Relaxed structures: Fm-3m KF(100) on I-42d CuInS2(110)

6 cells of KF(100) on 2 of CuInS2(110), with [011] along [1-10]; the film is strained by +4.2% and −0.8% in the plane and −0.4% along its normal. The learned potential PET-MAD placed the film on the substrate, for up to three pairs of terminations. DFT then relaxed up to 6 Å on each side of the interface, with the rest of the substrate held and the rest of the film rigid, and the same atoms of each slab alone.

The interface (24 Cu, 42 F, 24 In, 42 K and 48 S atoms), relaxed in r2SCAN+rVV10:
180
Lattice="4.4591 6.3681 0 -9.0945 6.3681 0 0 0 53.76" pbc="T T F"
S 1.046 3.769 6.699
S -1.272 10.137 6.699
S -1.075 0.843 6.823
S -3.393 7.211 6.823
In -5.427 5.997 7.431
In 1.35 5.997 7.431
Cu -0.854 2.984 7.499
Cu -3.172 9.352 7.499
Cu -4.719 3.312 8.681
Cu 2.058 3.312 8.681
S -2.435 3.916 8.768
In -9.027 6.399 8.848
In -2.251 6.399 8.848
S -4.753 10.284 8.768
S -6.765 7.344 8.988
S 0.012 7.344 8.988
S -5.639 4.064 10.674
S 1.138 4.064 10.674
In -1.183 3.179 10.783
Cu -5.688 6.367 10.783
Cu 1.089 6.367 10.783
In -3.501 9.547 10.783
S -3.504 7.072 10.908
S 3.273 7.072 10.908
S -6.908 7.072 12.62
S -0.131 7.072 12.62
Cu 0 0 12.732
In -4.547 3.184 12.732
In 2.229 3.184 12.732
Cu -2.318 6.368 12.732
S -2.231 4.072 12.845
S -4.549 10.441 12.845
S -1.072 0.888 14.563
S -3.39 7.256 14.563
Cu -1.159 3.184 14.676
In -5.706 6.368 14.676
In 1.071 6.368 14.676
Cu -3.477 9.552 14.676
S 1.028 3.888 14.789
S -1.29 10.256 14.789
S -2.36 3.888 16.507
S -4.678 10.256 16.507
In 0 0 16.619
Cu -4.547 3.184 16.619
Cu 2.23 3.184 16.619
In -2.318 6.368 16.619
S -6.778 7.256 16.732
S -0.001 7.257 16.732
S -5.619 4.072 18.45
S 1.157 4.073 18.45
In -1.159 3.184 18.563
Cu -5.706 6.368 18.563
Cu 1.071 6.368 18.563
In -3.477 9.552 18.563
S -3.519 7.072 18.676
S 3.257 7.072 18.676
S -6.908 7.072 20.394
S -0.131 7.072 20.394
Cu 0 0 20.506
In -4.547 3.184 20.506
In 2.23 3.184 20.506
Cu -2.318 6.368 20.506
S -2.231 4.072 20.619
S -4.549 10.441 20.619
S -1.072 0.888 22.337
S -3.39 7.256 22.337
Cu -1.159 3.184 22.45
In -5.706 6.368 22.45
In 1.071 6.368 22.45
Cu -3.477 9.552 22.45
S 1.028 3.888 22.563
S -1.29 10.256 22.563
S -2.378 3.889 24.261
S -4.674 10.247 24.27
Cu -4.579 3.219 24.444
In -2.328 6.369 24.401
Cu -6.853 9.535 24.386
In -4.63 12.72 24.377
S -6.781 7.245 24.514
S -0.016 7.279 24.491
S 1.203 4.084 26.221
In -1.089 3.171 26.261
S -5.623 4.104 26.31
Cu 1.017 6.366 26.331
In -3.473 9.57 26.34
S -3.642 7.096 26.405
S 3.223 7.066 26.414
Cu -5.875 6.399 26.466
Cu -2.019 6.286 27.648
Cu -8.734 6.231 27.72
S -0.036 6.981 28.248
In 0.102 9.367 28.158
In -6.814 9.485 28.242
S -2.171 4.124 28.26
S -6.824 7.068 28.418
S -4.527 10.457 28.397
F 1.381 3.842 30.029
F -4.712 3.352 30.268
K -4.968 5.96 30.937
K -2.796 8.934 30.995
K -2.061 3.562 31.226
K 0.383 6.544 31.166
K -7.948 7.734 31.253
K -5.512 11.135 31.287
F -2.244 6.208 31.39
F 2.897 7.371 31.443
F -5.352 8.498 31.429
F -2.976 11.546 31.49
F 0.342 6.785 33.841
F -1.884 3.621 33.857
F -4.901 5.695 33.898
K -2.33 6.307 33.902
F -7.973 7.933 33.913
K -5.285 8.379 33.922
F -2.636 8.94 33.886
K -0.091 9.471 33.921
F -5.792 11.056 33.921
K 0.741 4.144 34
K 2.976 7.33 33.956
K -3.063 11.581 33.959
K -1.89 3.625 36.546
F 0.74 4.156 36.546
K -4.922 5.748 36.546
F -2.291 6.279 36.546
K 0.339 6.809 36.546
F 2.97 7.34 36.546
K -7.953 7.87 36.546
F -5.323 8.401 36.546
K -2.692 8.932 36.546
F -0.062 9.463 36.546
K -5.724 11.055 36.546
F -3.093 11.585 36.546
F -1.89 3.625 39.173
K 0.74 4.156 39.173
F -4.922 5.748 39.173
K -2.291 6.279 39.173
F 0.339 6.809 39.173
K 2.97 7.34 39.173
F -7.953 7.87 39.173
K -5.323 8.401 39.173
F -2.692 8.932 39.173
K -0.062 9.463 39.173
F -5.724 11.055 39.173
K -3.093 11.585 39.173
K -1.89 3.625 41.801
F 0.74 4.156 41.801
K -4.922 5.748 41.801
F -2.291 6.279 41.801
K 0.339 6.809 41.801
F 2.97 7.34 41.801
K -7.953 7.87 41.801
F -5.323 8.401 41.801
K -2.692 8.932 41.801
F -0.062 9.463 41.801
K -5.724 11.055 41.801
F -3.093 11.585 41.801
F -1.892 3.628 44.444
K 0.75 4.164 44.431
F -4.923 5.751 44.444
K -2.282 6.287 44.431
F 0.338 6.812 44.444
K 2.979 7.348 44.431
F -7.955 7.873 44.444
K -5.313 8.409 44.431
F -2.694 8.935 44.444
K -0.052 9.471 44.431
F -5.725 11.057 44.444
K -3.084 11.594 44.431
F 0.738 4.154 47.039
F -2.294 6.277 47.039
F 2.967 7.339 47.039
F -5.325 8.4 47.039
F -0.064 9.461 47.039
F -3.096 11.584 47.039
K -1.891 3.626 47.06
K -4.923 5.748 47.06
K 0.338 6.81 47.06
K -7.954 7.871 47.06
K -2.693 8.932 47.06
K -5.725 11.055 47.06

The strained slab of Fm-3m KF(100) alone (42 F and 42 K atoms), relaxed in r2SCAN+rVV10:
84
Lattice="4.4591 6.3681 0 -9.0945 6.3681 0 0 0 28.8" pbc="T T F"
K -1.891 3.645 6.513
F 0.739 4.176 6.531
K -4.922 5.768 6.513
F -2.293 6.298 6.531
K 0.339 6.829 6.513
F 2.968 7.36 6.531
K -7.954 7.891 6.513
F -5.324 8.421 6.531
K -2.693 8.952 6.513
F -0.063 9.482 6.531
K -5.724 11.075 6.513
F -3.095 11.605 6.531
F -1.892 3.645 9.136
K 0.74 4.176 9.146
F -4.923 5.768 9.136
K -2.291 6.299 9.146
F 0.338 6.829 9.136
K 2.97 7.36 9.146
F -7.955 7.891 9.136
K -5.323 8.421 9.146
F -2.694 8.952 9.136
K -0.062 9.483 9.146
F -5.725 11.075 9.136
K -3.093 11.605 9.146
K -1.89 3.645 11.773
F 0.74 4.176 11.773
K -4.922 5.768 11.773
F -2.291 6.298 11.773
K 0.339 6.829 11.773
F 2.97 7.36 11.773
K -7.953 7.89 11.773
F -5.323 8.421 11.773
K -2.692 8.952 11.773
F -0.062 9.482 11.773
K -5.724 11.074 11.773
F -3.093 11.605 11.773
F -1.89 3.645 14.4
K 0.74 4.176 14.4
F -4.922 5.768 14.4
K -2.291 6.298 14.4
F 0.339 6.829 14.4
K 2.97 7.36 14.4
F -7.953 7.89 14.4
K -5.323 8.421 14.4
F -2.692 8.952 14.4
K -0.062 9.482 14.4
F -5.724 11.074 14.4
K -3.093 11.605 14.4
K -1.89 3.645 17.028
F 0.74 4.176 17.028
K -4.922 5.768 17.028
F -2.291 6.298 17.028
K 0.339 6.829 17.028
F 2.97 7.36 17.028
K -7.953 7.89 17.028
F -5.323 8.421 17.028
K -2.692 8.952 17.028
F -0.062 9.482 17.028
K -5.724 11.074 17.028
F -3.093 11.605 17.028
F -1.892 3.648 19.671
K 0.75 4.184 19.658
F -4.923 5.77 19.671
K -2.281 6.306 19.658
F 0.338 6.832 19.671
K 2.98 7.368 19.658
F -7.955 7.893 19.671
K -5.313 8.429 19.658
F -2.694 8.954 19.671
K -0.052 9.491 19.658
F -5.725 11.077 19.671
K -3.083 11.613 19.658
K -1.891 3.645 22.287
F 0.738 4.174 22.266
K -4.922 5.768 22.287
F -2.293 6.297 22.266
K 0.339 6.829 22.287
F 2.968 7.358 22.266
K -7.954 7.891 22.287
F -5.325 8.42 22.266
K -2.693 8.952 22.287
F -0.064 9.481 22.266
K -5.724 11.075 22.287
F -3.095 11.604 22.266
